Relaxed structures from a DFT study of interstitial C at the coincidence interface of Al-terminated θ-CuAl2(001) with Ti(0001)

They can include metastable forms and reference structures, such as a clean host or a free molecule. Learned potentials proposed many of the starting structures, and made any amorphous part.

A periodic cell (Al60CCu30Ti60), relaxed in r2SCAN with the first 33 atoms held:
151
Lattice="6.0007 6.0007 0 -12.0015 6.0007 0 -1.7239 -0.3663 21.6312" pbc="T T T"
Cu -4.832 5.656 0.276
Al -7.832 8.625 0.277
Al -4.163 10.399 0.41
Al -1.536 2.36 0.466
Ti 0.922 6.165 18.392
Ti -7.492 8.605 18.368
Ti -3.84 4.972 18.502
Ti -0.301 1.353 18.566
Ti -6.139 2.636 18.611
Ti 3.599 5.186 18.623
Ti -8.747 3.722 18.656
Ti -0.957 4.064 18.813
Ti -9.323 6.45 18.86
Ti -4.796 7.582 18.874
Ti 1.766 3.114 19.14
Ti -6.548 5.341 19.232
Ti -2.065 6.854 19.246
Ti -3.009 1.9 19.301
Ti -5.499 10.45 19.293
Cu -2.578 4.207 20.701
Cu 0.561 7.338 20.675
Cu -8.02 9.751 20.707
Al -4.906 3.702 20.839
Cu -11.01 6.674 20.825
Al 1.985 5.353 20.946
Al -6.831 7.6 20.859
Al -1.377 0.163 21.082
Al -0.518 2.738 21.098
Al -9.131 5.097 21.092
Al -7.426 2.849 21.201
Al -4.099 6.186 21.247
Cu -3.94 8.69 21.194
Al -0.828 5.589 21.53
Cu -3.809 7.808 1.3
Cu -6.854 10.85 1.297
Cu -0.964 4.811 1.385
Cu -9.998 7.779 1.395
Cu 2.06 7.756 1.38
Cu -6.713 4.518 1.487
Al -7.868 6.674 2.38
Al -5.963 8.678 2.438
Al 0.063 2.757 2.639
Al -2.968 3.804 2.578
Al 3.05 3.824 2.568
Al 1.114 5.734 2.638
Al -1.926 6.792 2.565
Al 4.135 6.755 2.611
Al -2.812 9.745 2.598
Al -10.798 5.7 2.657
Al -4.877 5.769 2.723
Al 0.059 8.607 2.718
Cu -3.938 7.825 3.748
Cu -6.86 10.722 3.707
Cu -3.864 1.764 3.779
Cu -0.919 4.782 3.766
Cu -9.87 7.743 3.773
Cu -6.902 4.774 3.859
Al 0.068 0.797 4.943
Al -1.817 2.732 4.946
Al -2.994 5.741 4.902
Al 3.063 5.676 4.914
Al -7.856 8.72 4.932
Al -4.844 3.817 5.002
Al 1.151 3.829 4.956
Al -8.91 5.732 5.021
Al -5.983 6.834 5.008
Al 0.063 6.847 4.958
Al -1.862 8.742 4.995
Al -4.838 9.836 4.952
Cu -0.916 4.824 6.149
Cu -3.931 7.813 6.148
Cu -6.874 10.742 6.116
Cu -3.856 1.76 6.157
Cu -9.906 7.761 6.172
Cu -6.886 4.742 6.289
Al -1.855 6.929 7.117
Al -1.762 0.79 7.154
Al 0.04 2.813 7.284
Al 3.128 3.716 7.331
Al -2.98 3.9 7.267
Al 1.245 5.665 7.254
Al -4.919 5.79 7.342
Al -5.962 8.714 7.345
Al -5.803 2.725 7.409
Al -10.867 5.719 7.387
Al -7.865 6.775 7.436
Al -2.883 9.788 7.473
Cu -3.597 1.711 8.545
Cu -0.982 5.117 8.558
Cu -10.001 7.763 8.615
Cu -3.865 7.79 8.578
Cu -6.881 10.766 8.575
Cu -6.808 4.638 8.86
Al -0.438 1.147 9.495
Al -1.465 8.037 9.501
Al -3.47 5.592 9.648
Al 3.057 5.21 9.67
Al -9.016 5.585 9.666
Al -4.948 9.805 9.713
Al -2.096 3.291 9.773
Al 0.707 3.673 9.788
Al 0.78 6.452 9.803
Al -5.896 6.892 9.78
Al -7.921 8.668 9.784
Al -4.924 3.263 10.035
Ti -1.316 5.61 11.264
Ti -10.293 7.553 11.315
Ti -3.493 7.976 11.286
Ti -2.986 1.244 11.382
C -1.501 7.73 11.543
Ti -6.678 11.462 11.544
Ti -7.217 3.862 11.644
Ti -7.87 6.707 11.801
Ti -0.708 2.6 12.038
Ti 1.374 4.991 11.996
Ti -6.079 8.695 11.988
Ti -3.337 3.924 12.139
Ti -9.886 4.721 12.161
Ti -4.977 5.957 12.282
Ti 0.448 7.636 12.282
Ti -8.51 9.468 12.39
Ti -2.001 7.138 13.647
Ti -0.959 4.578 13.958
Ti 3.744 5.68 13.961
Ti -9.51 6.809 14.014
Ti -3.089 2.295 14.11
Ti 1.408 3.287 14.123
Ti -5.595 3.516 14.144
Ti -6.921 5.779 14.13
Ti -4.536 8.053 14.143
Ti -5.803 10.501 14.102
Ti -8.412 3.667 14.339
Ti -0.137 1.141 14.428
Ti 1.204 6.059 14.532
Ti -7.257 8.32 14.57
Ti -3.548 5.037 14.677
Ti -0.334 7.578 16.013
Ti -8.71 9.94 16.127
Ti -1.441 2.765 16.344
Ti -9.908 5.05 16.265
Ti -5.161 6.322 16.395
Ti -3.007 0.629 16.515
Ti -6.697 4.162 16.603
Ti 0.724 4.218 16.639
Ti -1.726 5.429 16.641
Ti -7.774 6.578 16.647
Ti -10.259 7.708 16.604
Ti -5.431 8.973 16.642
Ti -4.153 3.037 16.684
Ti -12.537 5.404 16.676
Ti -2.949 7.865 16.663

A slab (Al60CCu30Ti60, net moment 3.8 μB), relaxed in r2SCAN with the first 33 atoms held:
151
Lattice="6.0007 6.0007 0 -12.0015 6.0007 0 0 0 32.61" pbc="T T F"
Ti -7.492 8.605 13.248
Ti 0.922 6.165 13.272
Ti -0.301 1.353 13.446
Ti -3.84 4.972 13.382
Ti 3.599 5.186 13.503
Ti -0.138 8.637 13.491
Ti -2.746 9.723 13.536
Ti -0.957 4.064 13.693
Ti -9.323 6.45 13.74
Ti -4.796 7.582 13.754
Ti 1.766 3.114 14.02
Ti -6.548 5.341 14.112
Ti -2.065 6.854 14.126
Ti -3.009 1.9 14.181
Ti -5.499 10.45 14.173
Cu -2.578 4.207 15.581
Cu 0.561 7.338 15.555
Cu -8.02 9.751 15.587
Al -4.906 3.702 15.719
Cu -11.01 6.674 15.705
Al -6.831 7.6 15.739
Al 1.985 5.353 15.826
Al -0.518 2.738 15.978
Al -9.131 5.097 15.972
Al 4.624 6.164 15.962
Al -4.099 6.186 16.127
Cu -3.94 8.69 16.074
Al -1.425 8.85 16.081
Al -0.828 5.589 16.41
Cu -6.556 5.29 16.787
Al -9.556 8.259 16.788
Al -5.887 10.033 16.922
Al -3.26 1.994 16.977
Ti -2.151 5.94 6.187
Ti -6.733 4.449 6.436
Ti 5.349 5.567 6.426
C -1.535 4.096 6.529
Ti 0.457 4.609 6.549
Ti -7.87 7.053 6.639
Ti 2.476 6.629 6.678
Ti -5.79 8.872 6.69
Ti 1.308 1.459 6.807
Ti -3.595 3.714 6.899
Ti -2.719 8.586 6.868
Ti -1.229 2.147 7.053
Ti 3.42 3.661 7.108
Ti -0.096 7.384 7.139
Ti -9.574 4.955 7.16
Ti -4.745 6.229 7.261
Ti -5.757 3.367 8.844
Ti -1.183 4.4 8.751
Ti 1.417 3.312 8.866
Ti 3.828 5.671 8.873
Ti -5.633 10.649 8.899
Ti -3.305 2.139 9.007
Ti -6.814 5.844 8.952
Ti -2.117 6.976 8.965
Ti -4.491 8.194 9.037
Ti 1.104 5.928 9.135
Ti -9.318 6.897 9.05
Ti -7.159 8.468 9.244
Ti -0.021 1.203 9.39
Ti -2.373 9.692 9.354
Ti -3.703 4.837 9.516
Ti -0.249 7.522 10.921
Ti 3.269 3.892 10.982
Ti -1.515 2.706 11.207
Ti -9.895 5.103 11.222
Ti -5.073 6.384 11.213
Ti 0.668 4.203 11.446
Ti 2.916 6.558 11.375
Ti -6.638 4.19 11.45
Ti -1.784 5.386 11.463
Ti -7.712 6.645 11.49
Ti -10.237 7.74 11.545
Ti -5.419 9.017 11.518
Ti -6.568 11.42 11.501
Ti -4.159 2.988 11.606
Ti -2.889 7.866 11.614
Cu 3.398 4.488 17.821
Cu -5.543 7.426 17.825
Cu 0.266 1.409 17.89
Cu -2.715 4.456 17.905
Cu 0.331 7.378 17.902
Cu -2.448 10.142 17.983
Al -9.604 6.313 18.861
Al -7.692 8.318 18.951
Al -1.661 2.41 19.135
Al -4.707 3.425 19.103
Al 1.291 3.477 19.062
Al -3.662 6.419 19.105
Al 2.39 6.408 19.146
Al -4.551 9.361 19.106
Al -6.598 5.393 19.228
Al -0.645 5.374 19.163
Al -1.685 8.232 19.221
Al -6.547 11.337 19.163
Cu 3.378 4.376 20.234
Cu 0.384 1.39 20.256
Cu -8.647 4.41 20.325
Cu -2.673 4.4 20.297
Cu -5.667 7.444 20.278
Cu 0.376 7.395 20.309
Al -9.617 8.377 21.445
Al -3.599 2.359 21.491
Al -6.6 3.447 21.512
Al -0.606 3.461 21.48
Al 1.302 5.346 21.486
Al -10.675 5.372 21.467
Al -4.714 5.377 21.483
Al -1.692 6.448 21.505
Al 4.311 6.446 21.463
Al -7.715 6.473 21.502
Al -3.604 8.348 21.524
Al -6.612 9.449 21.463
Cu 0.347 1.405 22.658
Cu -8.652 4.407 22.709
Cu -2.663 4.416 22.687
Cu 3.351 4.414 22.66
Cu -5.659 7.418 22.695
Cu 0.355 7.405 22.711
Al -1.71 2.352 23.833
Al 1.305 3.453 23.832
Al -7.712 8.37 23.85
Al -6.6 11.354 23.832
Al -4.712 3.467 23.863
Al -6.603 5.371 23.869
Al -0.597 5.352 23.86
Al -9.604 6.468 23.852
Al -3.6 6.475 23.857
Al 2.403 6.453 23.854
Al -1.697 8.36 23.884
Al -4.709 9.468 23.868
Cu 0.348 1.406 25.115
Cu -2.655 4.41 25.134
Cu 3.345 4.411 25.132
Cu -8.657 4.412 25.167
Cu -5.662 7.424 25.155
Cu 0.354 7.407 25.168
Al -3.547 2.317 26.079
Al -6.551 3.515 26.101
Al -0.584 3.472 26.079
Al 1.256 5.299 26.081
Al -4.722 5.354 26.1
Al -7.754 6.514 26.093
Al -1.733 6.478 26.105
Al 4.284 6.481 26.081
Al -9.597 8.348 26.101
Al -3.568 8.316 26.1
Al -6.582 9.511 26.093
Al -4.741 11.339 26.091

A slab (Al60Cu30Ti60, net moment 7.7 μB), relaxed in r2SCAN with the first 33 atoms held:
150
Lattice="6.0007 6.0007 0 -12.0015 6.0007 0 0 0 32.61" pbc="T T F"
Ti -7.492 8.605 13.248
Ti 0.922 6.165 13.272
Ti -0.301 1.353 13.446
Ti -3.84 4.972 13.382
Ti 3.599 5.186 13.503
Ti -0.138 8.637 13.491
Ti -2.746 9.723 13.536
Ti -0.957 4.064 13.693
Ti -9.323 6.45 13.74
Ti -4.796 7.582 13.754
Ti 1.766 3.114 14.02
Ti -6.548 5.341 14.112
Ti -2.065 6.854 14.126
Ti -3.009 1.9 14.181
Ti -5.499 10.45 14.173
Cu -2.578 4.207 15.581
Cu 0.561 7.338 15.555
Cu -8.02 9.751 15.587
Al -4.906 3.702 15.719
Cu -11.01 6.674 15.705
Al -6.831 7.6 15.739
Al 1.985 5.353 15.826
Al -0.518 2.738 15.978
Al -9.131 5.097 15.972
Al 4.624 6.164 15.962
Al -4.099 6.186 16.127
Cu -3.94 8.69 16.074
Al -1.425 8.85 16.081
Al -0.828 5.589 16.41
Cu -6.556 5.29 16.787
Al -9.556 8.259 16.788
Al -5.887 10.033 16.922
Al -3.26 1.994 16.977
Ti -2.183 5.567 6.517
Ti -7.039 4.237 6.635
Ti 2.499 6.704 6.643
Ti 1.304 1.753 6.694
Ti 0.618 4.69 6.669
Ti 5.388 5.856 6.664
Ti -7.85 7.08 6.701
Ti -3.008 8.308 6.71
Ti -5.897 8.989 6.722
Ti -4.021 3.576 6.792
Ti -1.349 2.495 7.008
Ti -9.713 4.927 7
Ti 3.441 3.725 7.119
Ti -0.162 7.359 7.117
Ti -4.905 6.179 7.153
Ti -5.775 3.304 8.914
Ti 1.497 3.343 8.934
Ti -1.061 4.448 8.868
Ti 3.796 5.661 8.888
Ti -6.848 5.801 8.95
Ti -9.423 6.826 8.95
Ti -5.647 10.619 8.937
Ti -3.259 2.187 8.994
Ti -2.107 6.986 8.964
Ti -4.589 8.089 8.993
Ti -0.116 1.269 9.246
Ti 1.131 6.013 9.16
Ti -7.255 8.444 9.24
Ti -2.461 9.68 9.189
Ti -3.673 4.856 9.357
Ti 3.284 3.893 11.039
Ti -0.282 7.49 10.975
Ti -1.51 2.703 11.239
Ti -9.888 5.052 11.24
Ti -5.097 6.326 11.217
Ti -6.722 4.168 11.443
Ti 2.909 6.582 11.378
Ti -4.188 3.032 11.547
Ti 0.672 4.22 11.46
Ti -1.823 5.375 11.462
Ti 5.447 5.449 11.498
Ti -7.743 6.637 11.468
Ti -10.277 7.714 11.483
Ti -5.465 8.989 11.483
Ti -2.934 7.879 11.585
Cu 3.398 4.487 17.821
Cu -5.543 7.426 17.824
Cu 0.266 1.408 17.89
Cu -2.716 4.456 17.905
Cu 0.332 7.377 17.902
Cu -2.448 10.141 17.983
Al -9.604 6.312 18.861
Al -7.692 8.318 18.951
Al -1.661 2.41 19.135
Al -4.707 3.425 19.104
Al 1.291 3.476 19.062
Al -3.661 6.419 19.105
Al 2.391 6.408 19.146
Al -4.551 9.36 19.105
Al -6.598 5.392 19.228
Al -0.645 5.373 19.163
Al -1.685 8.232 19.221
Al -6.547 11.337 19.164
Cu 3.378 4.375 20.234
Cu 0.384 1.389 20.256
Cu -8.647 4.409 20.325
Cu -2.673 4.399 20.297
Cu -5.668 7.442 20.278
Cu 0.377 7.394 20.309
Al -9.617 8.376 21.445
Al -3.599 2.358 21.491
Al -6.6 3.446 21.512
Al -0.606 3.46 21.48
Al 1.302 5.346 21.486
Al -10.675 5.37 21.467
Al -4.714 5.376 21.483
Al -1.692 6.448 21.505
Al 4.312 6.445 21.463
Al -7.714 6.472 21.502
Al -3.604 8.348 21.523
Al -6.612 9.448 21.463
Cu 0.347 1.404 22.658
Cu -8.652 4.406 22.709
Cu -2.663 4.415 22.687
Cu 3.351 4.413 22.66
Cu -5.659 7.417 22.694
Cu 0.355 7.404 22.711
Al -1.71 2.351 23.833
Al 1.306 3.451 23.832
Al -7.712 8.369 23.85
Al -6.6 11.353 23.832
Al -4.712 3.466 23.863
Al -6.603 5.37 23.869
Al -0.597 5.351 23.86
Al -9.604 6.467 23.852
Al -3.6 6.474 23.857
Al 2.404 6.452 23.854
Al -1.697 8.36 23.884
Al -4.709 9.467 23.868
Cu 0.348 1.405 25.114
Cu -2.655 4.409 25.133
Cu 3.345 4.41 25.132
Cu -8.656 4.411 25.167
Cu -5.662 7.423 25.155
Cu 0.354 7.406 25.168
Al -3.546 2.317 26.079
Al -6.551 3.514 26.101
Al -0.584 3.47 26.079
Al 1.256 5.298 26.081
Al -4.721 5.353 26.1
Al -7.754 6.513 26.092
Al -1.733 6.477 26.105
Al 4.284 6.48 26.08
Al -9.598 8.347 26.101
Al -3.568 8.315 26.1
Al -6.582 9.51 26.093
Al -4.741 11.337 26.091

A slab (Al60CCu30Ti60, net moment 10.3 μB), relaxed in r2SCAN with the first 33 atoms held:
151
Lattice="6.0007 6.0007 0 -12.0015 6.0007 0 0 0 32.61" pbc="T T F"
Ti -7.492 8.605 13.248
Ti 0.922 6.165 13.272
Ti -0.301 1.353 13.446
Ti -3.84 4.972 13.382
Ti 3.599 5.186 13.503
Ti -0.138 8.637 13.491
Ti -2.746 9.723 13.536
Ti -0.957 4.064 13.693
Ti -9.323 6.45 13.74
Ti -4.796 7.582 13.754
Ti 1.766 3.114 14.02
Ti -6.548 5.341 14.112
Ti -2.065 6.854 14.126
Ti -3.009 1.9 14.181
Ti -5.499 10.45 14.173
Cu -2.578 4.207 15.581
Cu 0.561 7.338 15.555
Cu -8.02 9.751 15.587
Al -4.906 3.702 15.719
Cu -11.01 6.674 15.705
Al -6.831 7.6 15.739
Al 1.985 5.353 15.826
Al -0.518 2.738 15.978
Al -9.131 5.097 15.972
Al 4.624 6.164 15.962
Al -4.099 6.186 16.127
Cu -3.94 8.69 16.074
Al -1.425 8.85 16.081
Al -0.828 5.589 16.41
Cu -6.556 5.29 16.787
Al -9.556 8.259 16.788
Al -5.887 10.033 16.922
Al -3.26 1.994 16.977
Ti -1.915 5.659 6.436
Ti 2.474 7.144 6.373
Ti -6.853 4.122 6.55
C 3.163 5.257 6.461
Ti 5.162 5.758 6.47
Ti -7.828 6.738 6.47
Ti -2.975 8.337 6.633
Ti 1.27 1.666 6.808
Ti 1.124 4.774 6.774
Ti -5.9 8.743 6.774
Ti -3.813 3.837 6.899
Ti -1.29 2.537 7.053
Ti -8.455 9.332 7.098
Ti -3.772 10.88 7.07
Ti -4.769 6.223 7.229
Ti -0.079 7.385 7.211
Ti 3.62 5.607 8.686
Ti -5.669 3.381 8.942
Ti -0.992 4.509 8.864
Ti -6.802 5.812 8.921
Ti -5.784 10.581 8.857
Ti -3.241 2.21 9.025
Ti 1.48 3.287 8.988
Ti -9.382 6.819 8.97
Ti -2.081 7.02 8.959
Ti -4.492 8.166 9.052
Ti -0.146 1.174 9.231
Ti -2.349 9.695 9.163
Ti 1.113 6.016 9.309
Ti -7.162 8.364 9.361
Ti -3.584 4.881 9.47
Ti 3.308 3.894 11.005
Ti -0.263 7.548 10.968
Ti -9.903 5.039 11.148
Ti -1.463 2.738 11.183
Ti -5.088 6.362 11.203
Ti 2.959 6.583 11.359
Ti -6.675 4.185 11.458
Ti 0.712 4.199 11.511
Ti -1.756 5.409 11.493
Ti -7.745 6.602 11.476
Ti -10.259 7.693 11.496
Ti -5.432 9.006 11.533
Ti -6.549 11.428 11.488
Ti -4.143 3.017 11.589
Ti -2.909 7.9 11.597
Cu 3.398 4.487 17.821
Cu -5.543 7.426 17.824
Cu 0.267 1.409 17.89
Cu -2.714 4.455 17.905
Cu 0.332 7.377 17.902
Cu -2.448 10.141 17.983
Al -9.604 6.312 18.861
Al -7.691 8.318 18.951
Al -1.661 2.409 19.135
Al -4.706 3.425 19.104
Al 1.292 3.477 19.063
Al -3.661 6.418 19.104
Al 2.391 6.408 19.146
Al -4.551 9.36 19.105
Al -6.597 5.392 19.228
Al -0.644 5.373 19.163
Al -1.684 8.232 19.221
Al -6.546 11.337 19.164
Cu 3.379 4.376 20.234
Cu 0.385 1.389 20.256
Cu -8.646 4.409 20.325
Cu -2.672 4.4 20.297
Cu -5.667 7.443 20.278
Cu 0.377 7.394 20.31
Al -9.616 8.376 21.445
Al -3.598 2.358 21.491
Al -6.599 3.446 21.512
Al -0.605 3.46 21.48
Al 1.303 5.346 21.486
Al -10.674 5.371 21.467
Al -4.713 5.376 21.483
Al -1.692 6.448 21.505
Al 4.312 6.446 21.463
Al -7.714 6.473 21.502
Al -3.603 8.348 21.523
Al -6.611 9.449 21.463
Cu 0.348 1.404 22.658
Cu -8.652 4.406 22.709
Cu -2.662 4.415 22.687
Cu 3.352 4.414 22.66
Cu -5.658 7.417 22.694
Cu 0.355 7.404 22.712
Al -1.709 2.351 23.833
Al 1.306 3.452 23.832
Al -7.712 8.37 23.85
Al -6.599 11.353 23.832
Al -4.711 3.466 23.864
Al -6.602 5.37 23.869
Al -0.596 5.351 23.86
Al -9.603 6.467 23.852
Al -3.599 6.474 23.857
Al 2.404 6.452 23.854
Al -1.696 8.36 23.885
Al -4.708 9.467 23.868
Cu 0.349 1.405 25.114
Cu -2.654 4.409 25.133
Cu 3.346 4.41 25.131
Cu -8.656 4.411 25.167
Cu -5.661 7.423 25.155
Cu 0.355 7.407 25.169
Al -3.545 2.316 26.078
Al -6.549 3.516 26.1
Al -0.583 3.47 26.078
Al 1.257 5.298 26.081
Al -4.72 5.354 26.101
Al -7.753 6.513 26.092
Al -1.732 6.476 26.105
Al 4.285 6.479 26.081
Al -9.597 8.347 26.101
Al -3.568 8.315 26.1
Al -6.582 9.51 26.093
Al -4.74 11.337 26.091

A slab (Al60Cu30Ti60, net moment 11.6 μB), relaxed in r2SCAN with the first 33 atoms held:
150
Lattice="6.0007 6.0007 0 -12.0015 6.0007 0 0 0 32.61" pbc="T T F"
Ti -7.492 8.605 13.248
Ti 0.922 6.165 13.272
Ti -0.301 1.353 13.446
Ti -3.84 4.972 13.382
Ti 3.599 5.186 13.503
Ti -0.138 8.637 13.491
Ti -2.746 9.723 13.536
Ti -0.957 4.064 13.693
Ti -9.323 6.45 13.74
Ti -4.796 7.582 13.754
Ti 1.766 3.114 14.02
Ti -6.548 5.341 14.112
Ti -2.065 6.854 14.126
Ti -3.009 1.9 14.181
Ti -5.499 10.45 14.173
Cu -2.578 4.207 15.581
Cu 0.561 7.338 15.555
Cu -8.02 9.751 15.587
Al -4.906 3.702 15.719
Cu -11.01 6.674 15.705
Al -6.831 7.6 15.739
Al 1.985 5.353 15.826
Al -0.518 2.738 15.978
Al -9.131 5.097 15.972
Al 4.624 6.164 15.962
Al -4.099 6.186 16.127
Cu -3.94 8.69 16.074
Al -1.425 8.85 16.081
Al -0.828 5.589 16.41
Cu -6.556 5.29 16.787
Al -9.556 8.259 16.788
Al -5.887 10.033 16.922
Al -3.26 1.994 16.977
Ti -7.061 4.256 6.645
Ti -2.222 5.5 6.587
Ti 1.299 1.775 6.694
Ti 0.582 4.668 6.679
Ti 5.42 5.873 6.706
Ti 2.507 6.651 6.653
Ti -7.799 7.089 6.725
Ti -2.997 8.292 6.724
Ti -5.897 9.002 6.714
Ti -4.095 3.543 6.759
Ti -1.371 2.511 6.989
Ti 3.444 3.717 7.021
Ti -9.723 4.909 6.984
Ti -4.935 6.158 7.122
Ti -0.178 7.353 7.114
Ti -5.805 3.291 8.914
Ti 1.522 3.359 8.915
Ti -1.062 4.434 8.896
Ti 3.784 5.639 8.877
Ti -9.438 6.813 8.922
Ti -5.634 10.618 8.944
Ti -3.27 2.183 8.975
Ti -6.858 5.795 8.968
Ti -2.111 6.975 8.973
Ti -4.614 8.064 8.972
Ti -0.134 1.289 9.226
Ti 1.115 6.022 9.17
Ti -7.278 8.459 9.226
Ti -2.491 9.673 9.198
Ti -3.692 4.855 9.333
Ti -0.296 7.483 10.989
Ti 3.279 3.89 11.06
Ti -5.103 6.317 11.228
Ti -1.523 2.69 11.254
Ti -9.892 5.053 11.261
Ti -6.738 4.166 11.441
Ti 2.899 6.578 11.368
Ti 1.711 1.712 11.468
Ti -4.199 3.033 11.533
Ti 0.662 4.219 11.451
Ti -1.84 5.367 11.462
Ti 5.442 5.456 11.491
Ti -7.752 6.646 11.461
Ti -5.477 8.984 11.466
Ti -2.945 7.875 11.584
Cu 3.398 4.487 17.821
Cu -5.543 7.425 17.824
Cu 0.266 1.408 17.89
Cu -2.716 4.456 17.905
Cu 0.332 7.377 17.902
Cu -2.449 10.141 17.983
Al -9.605 6.313 18.861
Al -7.692 8.318 18.951
Al -1.661 2.41 19.135
Al -4.707 3.425 19.105
Al 1.291 3.476 19.062
Al -3.662 6.419 19.105
Al 2.391 6.408 19.146
Al -4.552 9.359 19.105
Al -6.598 5.391 19.228
Al -0.645 5.373 19.163
Al -1.685 8.232 19.221
Al -6.548 11.336 19.164
Cu 3.378 4.375 20.234
Cu 0.384 1.389 20.256
Cu -8.647 4.409 20.325
Cu -2.674 4.399 20.296
Cu -5.668 7.442 20.278
Cu 0.376 7.394 20.309
Al -9.617 8.375 21.444
Al -3.599 2.358 21.491
Al -6.6 3.445 21.512
Al -0.607 3.459 21.48
Al 1.302 5.345 21.485
Al -10.675 5.37 21.466
Al -4.714 5.376 21.483
Al -1.693 6.447 21.505
Al 4.311 6.445 21.463
Al -7.715 6.472 21.502
Al -3.605 8.347 21.523
Al -6.612 9.448 21.462
Cu 0.347 1.404 22.657
Cu -8.653 4.405 22.709
Cu -2.663 4.415 22.687
Cu 3.351 4.413 22.659
Cu -5.66 7.416 22.694
Cu 0.354 7.404 22.711
Al -1.71 2.351 23.832
Al 1.305 3.451 23.831
Al -7.713 8.369 23.85
Al -6.6 11.353 23.831
Al -4.712 3.466 23.864
Al -6.604 5.37 23.869
Al -0.597 5.351 23.86
Al -9.604 6.466 23.851
Al -3.6 6.474 23.857
Al 2.403 6.452 23.854
Al -1.697 8.359 23.884
Al -4.709 9.467 23.868
Cu 0.348 1.405 25.113
Cu -2.656 4.409 25.133
Cu 3.345 4.41 25.131
Cu -8.657 4.411 25.167
Cu -5.662 7.423 25.155
Cu 0.354 7.406 25.168
Al -3.546 2.315 26.078
Al -6.551 3.515 26.101
Al -0.584 3.47 26.078
Al 1.256 5.297 26.08
Al -4.721 5.354 26.101
Al -7.755 6.513 26.092
Al -1.733 6.476 26.105
Al 4.285 6.478 26.08
Al -9.598 8.347 26.1
Al -3.568 8.314 26.1
Al -6.582 9.511 26.092
Al -4.741 11.338 26.091

A slab (Al60CCu30Ti60, net moment 8.8 μB), relaxed in r2SCAN with the first 33 atoms held:
151
Lattice="6.0007 6.0007 0 -12.0015 6.0007 0 0 0 32.61" pbc="T T F"
Ti -7.492 8.605 13.248
Ti 0.922 6.165 13.272
Ti -0.301 1.353 13.446
Ti -3.84 4.972 13.382
Ti 3.599 5.186 13.503
Ti -0.138 8.637 13.491
Ti -2.746 9.723 13.536
Ti -0.957 4.064 13.693
Ti -9.323 6.45 13.74
Ti -4.796 7.582 13.754
Ti 1.766 3.114 14.02
Ti -6.548 5.341 14.112
Ti -2.065 6.854 14.126
Ti -3.009 1.9 14.181
Ti -5.499 10.45 14.173
Cu -2.578 4.207 15.581
Cu 0.561 7.338 15.555
Cu -8.02 9.751 15.587
Al -4.906 3.702 15.719
Cu -11.01 6.674 15.705
Al -6.831 7.6 15.739
Al 1.985 5.353 15.826
Al -0.518 2.738 15.978
Al -9.131 5.097 15.972
Al 4.624 6.164 15.962
Al -4.099 6.186 16.127
Cu -3.94 8.69 16.074
Al -1.425 8.85 16.081
Al -0.828 5.589 16.41
Cu -6.556 5.29 16.787
Al -9.556 8.259 16.788
Al -5.887 10.033 16.922
Al -3.26 1.994 16.977
Ti 5.167 5.765 6.33
Ti -4.387 3.487 6.534
Ti 0.64 4.347 6.526
C 2.064 2.849 6.573
Ti -7.148 4.398 6.591
Ti 2.411 6.639 6.656
Ti -8.323 7.387 6.74
Ti -2.883 8.227 6.721
Ti -5.906 8.807 6.73
Ti -2.286 5.237 6.779
Ti 0.893 1.261 6.905
Ti -1.527 2.454 7.017
Ti 3.621 4.064 7.013
Ti -3.775 10.767 6.979
Ti -4.889 6.169 7.142
Ti -0.167 7.283 7.102
Ti 1.669 3.218 8.805
Ti -5.692 10.682 8.826
Ti -3.384 2.239 8.928
Ti -5.873 3.322 8.857
Ti -6.87 5.866 8.893
Ti 3.856 5.862 8.935
Ti -0.965 4.316 8.954
Ti -9.444 6.654 9.048
Ti -2.085 6.909 8.979
Ti -4.574 8.101 8.976
Ti 1.155 5.916 9.109
Ti -2.486 9.664 9.207
Ti -3.68 4.833 9.304
Ti -7.262 8.476 9.259
Ti -0.141 1.398 9.523
Ti -0.271 7.47 10.944
Ti 3.28 3.946 11.004
Ti -5.099 6.323 11.185
Ti -9.912 5.02 11.305
Ti -1.615 2.697 11.353
Ti -6.747 4.168 11.428
Ti 0.657 4.194 11.42
Ti 2.871 6.597 11.387
Ti -4.249 3.054 11.516
Ti -1.834 5.372 11.473
Ti 5.437 5.438 11.489
Ti -7.736 6.638 11.46
Ti -10.234 7.734 11.533
Ti -5.467 8.974 11.474
Ti -2.929 7.867 11.587
Cu 3.399 4.488 17.821
Cu -5.544 7.426 17.824
Cu 0.266 1.409 17.891
Cu -2.716 4.456 17.905
Cu 0.331 7.379 17.901
Cu -2.448 10.142 17.983
Al -9.604 6.313 18.861
Al -7.692 8.319 18.951
Al -1.662 2.409 19.136
Al -4.708 3.426 19.104
Al 1.292 3.476 19.062
Al -3.662 6.419 19.105
Al 2.39 6.408 19.146
Al -4.551 9.36 19.105
Al -6.599 5.394 19.228
Al -0.644 5.374 19.163
Al -1.686 8.232 19.221
Al -6.547 11.337 19.164
Cu 3.378 4.376 20.234
Cu 0.384 1.39 20.256
Cu -8.647 4.41 20.325
Cu -2.673 4.4 20.296
Cu -5.668 7.444 20.278
Cu 0.376 7.395 20.309
Al -9.617 8.377 21.445
Al -3.599 2.359 21.491
Al -6.6 3.447 21.512
Al -0.606 3.461 21.48
Al 1.302 5.347 21.485
Al -10.675 5.372 21.467
Al -4.714 5.377 21.483
Al -1.692 6.449 21.504
Al 4.312 6.446 21.463
Al -7.715 6.473 21.502
Al -3.604 8.349 21.523
Al -6.612 9.449 21.463
Cu 0.347 1.405 22.658
Cu -8.653 4.407 22.709
Cu -2.663 4.416 22.687
Cu 3.351 4.415 22.66
Cu -5.659 7.418 22.695
Cu 0.354 7.405 22.711
Al -1.71 2.352 23.833
Al 1.305 3.453 23.832
Al -7.713 8.37 23.85
Al -6.6 11.354 23.832
Al -4.712 3.467 23.863
Al -6.604 5.371 23.869
Al -0.597 5.352 23.86
Al -9.604 6.468 23.852
Al -3.6 6.475 23.857
Al 2.403 6.454 23.854
Al -1.697 8.36 23.884
Al -4.709 9.468 23.868
Cu 0.348 1.407 25.115
Cu -2.655 4.41 25.133
Cu 3.345 4.411 25.131
Cu -8.657 4.412 25.167
Cu -5.662 7.424 25.155
Cu 0.354 7.408 25.168
Al -3.547 2.318 26.078
Al -6.551 3.516 26.101
Al -0.583 3.472 26.078
Al 1.256 5.3 26.081
Al -4.721 5.354 26.1
Al -7.754 6.514 26.093
Al -1.733 6.477 26.105
Al 4.283 6.481 26.08
Al -9.597 8.348 26.101
Al -3.568 8.316 26.1
Al -6.583 9.511 26.093
Al -4.741 11.339 26.091
